Relaxed structures: amorphous Zr66Ti34 oxide

A learned potential made each cell by melting and quenching, and DFT then relaxed it at 0 K.

A cell of the glass, with its volume free (O66Ti11Zr22), relaxed in r2SCAN+rVV10:
99
Lattice="10.5853 0 0 0 10.5853 0 0 0 10.5853" pbc="T T T"
O 2.772 3.74 0.196
O 6.396 3.737 0.21
O 5.603 9.015 0.248
O 3.359 6.348 0.303
Zr 4.605 2.691 0.406
Zr 7.499 10.154 0.391
O 3.594 0.932 0.529
O 6.457 6.324 0.469
O 8.319 8.239 0.519
Ti 0.986 3.443 0.588
O 3.012 8.995 0.665
O 0.305 7.603 0.933
O 6.106 1.187 0.975
O 0.765 10.168 1.026
Zr 7.945 2.648 1.362
O 8.41 4.747 1.51
O 10.028 2.763 1.564
O 8.695 0.681 1.678
O 1.1 4.969 1.683
Ti 3.012 5.302 1.657
Zr 9.169 6.569 1.705
Zr 4.685 10.198 1.657
O 4.398 3.975 2.04
Zr 1.608 8.594 2.121
O 1.783 2.212 2.174
Zr 6.4 5.101 2.186
Zr 0.033 0.976 2.35
O 6.576 9.678 2.381
O 4.835 6.414 2.612
O 6.791 3.233 2.923
O 2.38 6.849 3.015
O 3.575 9.128 3.121
O 7.715 6.546 3.237
O 4.092 1.014 3.288
Ti 3.08 2.563 3.459
O 10.288 6.746 3.471
O 1.124 9.995 3.629
O 8.99 9.126 3.721
O 2.599 4.459 3.787
Ti 4.228 7.465 3.884
Ti 1.066 5.585 4.034
Ti 7.155 9.619 4.074
O 9.896 1.3 4.354
O 0.057 4.11 4.376
O 6.912 0.712 4.57
O 5.712 8.407 4.559
O 4.468 3.354 4.734
O 2.128 1.833 4.841
Zr 2.979 10.378 4.776
Zr 8.834 7.247 5
O 7.823 3.624 5.222
Zr 6.153 2.4 5.311
O 4.493 6.194 5.343
Zr 10.13 10.05 5.379
Ti 3.4 4.75 5.526
Zr 9.734 2.922 5.573
O 3.358 8.515 5.647
O 1.82 5.969 5.653
O 0.039 8.085 5.785
O 8.206 9.084 5.906
O 6.994 6.652 6.024
O 4.125 0.944 6.15
O 9.345 5.611 6.317
O 1.486 10.196 6.262
Ti 7.479 5.007 6.542
Zr 5.191 7.731 6.684
Ti 2.369 2.031 6.828
O 5.965 4.082 6.929
O 2.963 3.723 6.96
O 5.985 9.532 7.018
O 9.3 0.438 7.087
O 0.548 2.353 7.05
Zr 1.712 8.09 7.052
O 6.646 1.657 7.168
O 8.86 3.337 7.581
Ti 7.874 9.838 7.742
O 3.453 7.291 7.905
Zr 4.944 0.533 8.012
O 0.449 6.893 8.288
O 2.823 1.254 8.37
Zr 9.85 5.263 8.418
O 8.397 8.18 8.407
O 7.653 5.266 8.521
O 5.869 7.278 8.618
Zr 6.869 3.185 8.703
Zr 9.906 1.703 8.761
O 1.153 9.232 8.777
O 3.848 9.65 8.9
O 5.046 2.371 9.048
O 6.742 10.538 9.09
O 9.225 10.283 9.534
O 0.073 3.883 9.575
Ti 7.361 6.895 9.676
Zr 10.121 8.331 9.709
Zr 4.245 7.833 9.823
O 8.264 2.197 9.862
Zr 2.176 0.008 9.959
O 0.832 1.578 10.046
O 9.241 6.307 10.061

A cell of the glass, with its volume free (O66Ti11Zr22), relaxed in r2SCAN+rVV10:
99
Lattice="10.5896 0 0 0 10.5896 0 0 0 10.5896" pbc="T T T"
O 3.068 5.219 0.398
O 2.567 9.229 0.646
O 5.147 9.479 0.611
O 4.98 3.181 0.735
O 7.543 3.979 0.742
Zr 10.066 3.458 0.838
Zr 6.358 7.803 0.86
Zr 9.676 7.373 1.094
Zr 2.719 7.2 1.155
Zr 2.739 3.292 1.454
O 0.212 9.03 1.454
Zr 7.119 2.089 1.621
O 9.923 5.406 1.682
O 8.142 8.667 1.675
O 2.838 1.379 1.934
Zr 5.7 4.873 1.899
O 4.641 6.805 1.929
Zr 3.799 10.303 2.002
O 0.139 1.12 2.336
O 7.187 6.343 2.303
O 5.484 0.858 2.416
O 0.971 3.694 2.431
O 7.975 0.59 2.645
O 9.003 2.975 2.59
O 3.824 4.241 2.845
Zr 9.729 10.033 2.841
O 1.646 6.509 2.878
O 5.992 8.604 2.923
O 6.287 3.365 3.1
O 3.155 8.513 3.063
O 9.625 7.285 3.204
Ti 0.147 5.567 3.324
Ti 10.403 2.328 3.623
Ti 7.792 7.466 3.675
Zr 6.438 10.378 3.821
Ti 4.712 7.48 3.94
O 5.375 5.762 4.236
O 0.772 9.581 4.183
O 8.27 9.294 4.298
Ti 1.831 8.052 4.524
O 10.433 4.245 4.599
O 4.436 10.235 4.632
Zr 4.66 3.803 4.652
O 9.737 0.895 4.783
O 1.402 2.152 4.853
O 8.239 6.267 5.104
O 0.51 6.813 5.226
O 6.148 7.897 5.195
O 3.436 7.262 5.304
O 4.912 2.081 5.617
O 6.815 0.52 5.714
O 3.068 4.373 5.691
Zr 1.151 0.331 5.824
O 6.344 4.184 5.961
Zr 1.241 3.844 6.086
O 2.109 9.041 6.11
Zr 8.623 10.31 6.171
Ti 4.467 0.37 6.326
Zr 6.341 6.178 6.29
Ti 9.663 6.551 6.365
O 8.749 8.317 6.618
Zr 6.741 2.414 6.861
O 2.838 0.853 6.982
O 10.442 5.044 7.154
O 10.396 10.499 7.21
O 8.576 1.799 7.359
O 0.936 2.521 7.548
Zr 3.235 7.864 7.507
O 4.8 6.303 7.627
O 4.616 9.39 7.568
O 7.768 6.166 7.78
O 5.491 1.228 7.908
O 10.239 7.212 8.157
O 7.774 10.159 8.235
O 2.242 5.859 8.257
Zr 8.354 8.189 8.636
O 6.528 3.506 8.657
O 1.863 8.776 8.653
Zr 2.244 1.948 8.929
O 3.716 3.489 8.945
Ti 0.519 5.831 8.891
Zr 9.427 0.751 8.996
Zr 5.622 10.184 9.303
Ti 4.003 5.603 9.377
O 6.469 8.343 9.44
Ti 5.165 2.46 9.649
Zr 7.641 4.973 9.595
O 0.872 0.547 9.653
O 9.754 4.687 9.713
O 3.903 0.983 9.788
O 3.726 7.33 9.773
O 9.667 9.3 9.766
Ti 1.055 9.346 10.115
O 6.499 1.198 10.343
O 8.225 6.869 10.341
O 5.803 5.735 10.397
O 1.351 3.062 10.462
O 0.868 7.005 10.516
O 9.07 1.878 10.585
